Relaxed crystal structures

Ca2Cu7Al3 (P2/m), relaxed in r2SCAN:
{"group": "P2/m", "cell": {"a": 5.184, "b": 4.083, "c": 8.908, "beta": 90.77}, "sites": [["Ca", "2m", 0.2506, 0, 0.2458], ["Cu", "1b", 0, 0.5, 0], ["Cu", "1e", 0.5, 0.5, 0], ["Cu", "1f", 0, 0.5, 0.5], ["Cu", "2m", 0.2487, 0, 0.5846], ["Cu", "2m", 0.2495, 0, 0.917], ["Al", "1h", 0.5, 0.5, 0.5], ["Al", "2n", 0.2395, 0.5, 0.7554]]}

Ca2Pt4AlSi3 (P-4m2), relaxed in r2SCAN:
{"group": "P-4m2", "cell": {"a": 4.154, "c": 10.185}, "sites": [["Ca", "2g", 0, 0.5, 0.2496], ["Pt", "1a", 0, 0, 0], ["Pt", "1b", 0.5, 0.5, 0], ["Pt", "2g", 0, 0.5, 0.6354], ["Al", "1c", 0.5, 0.5, 0.5], ["Si", "1d", 0, 0, 0.5], ["Si", "2g", 0, 0.5, 0.8695]]}

Ca2Pt4AlSi3 (C222), no spin, relaxed in r2SCAN:
{"group": "C222", "cell": {"a": 6.02, "b": 5.729, "c": 10.185}, "sites": [["Ca", "4k", 0.25, 0.25, 0.2497], ["Pt", "2a", 0, 0, 0], ["Pt", "2b", 0, 0.5, 0], ["Pt", "4k", 0.25, 0.25, 0.6352], ["Al", "2c", 0.5, 0, 0.5], ["Si", "2d", 0, 0, 0.5], ["Si", "4k", 0.25, 0.25, 0.8691]]}

Ca2Pd4Al3 (Cmce), relaxed in r2SCAN:
{"group": "Cmce", "cell": {"a": 5.67, "b": 15.255, "c": 7.496}, "sites": [["Ca", "8f", 0, 0.1059, 0.4123], ["Pd", "8e", 0.25, 0.4361, 0.25], ["Pd", "8f", 0, 0.1823, 0.019], ["Al", "4a", 0, 0, 0], ["Al", "8e", 0.25, 0.2711, 0.25]]}

Ca2Zn12Al5 (R-3m), relaxed in r2SCAN:
{"group": "R-3m", "cell": {"a": 9.04, "c": 13.188}, "sites": [["Ca", "6c", 0, 0, 0.3369], ["Zn", "18f", 0.2993, 0, 0], ["Zn", "18h", 0.1628, 0.8372, 0.4878], ["Al", "6c", 0, 0, 0.0989], ["Al", "9d", 0.5, 0, 0.5]]}

Ca2Ir3Al9 (Cmcm), relaxed in r2SCAN:
{"group": "Cmcm", "cell": {"a": 12.945, "b": 7.586, "c": 9.606}, "sites": [["Ca", "8g", 0.161, 0.167, 0.25], ["Ir", "4a", 0, 0, 0], ["Ir", "8e", 0.3285, 0, 0], ["Al", "4c", 0, 0.8692, 0.25], ["Al", "8f", 0, 0.3345, 0.0438], ["Al", "8g", 0.1056, 0.5588, 0.25], ["Al", "16h", 0.1665, 0.1687, 0.5697]]}

CaCu5 (P6/mmm), no spin, relaxed in r2SCAN:
{"group": "P6/mmm", "cell": {"a": 5.061, "c": 3.987}, "sites": [["Ca", "1a", 0, 0, 0], ["Cu", "2c", "1/3", "2/3", 0], ["Cu", "3g", 0.5, 0, 0.5]]}

Ca2Zn12Al5 (R-3m), relaxed in LDA:
{"group": "R-3m", "cell": {"a": 8.896, "c": 12.929}, "sites": [["Ca", "6c", 0, 0, 0.3369], ["Zn", "18f", 0.3028, 0, 0], ["Zn", "18h", 0.1619, 0.8381, 0.4875], ["Al", "6c", 0, 0, 0.0991], ["Al", "9d", 0.5, 0, 0.5]]}
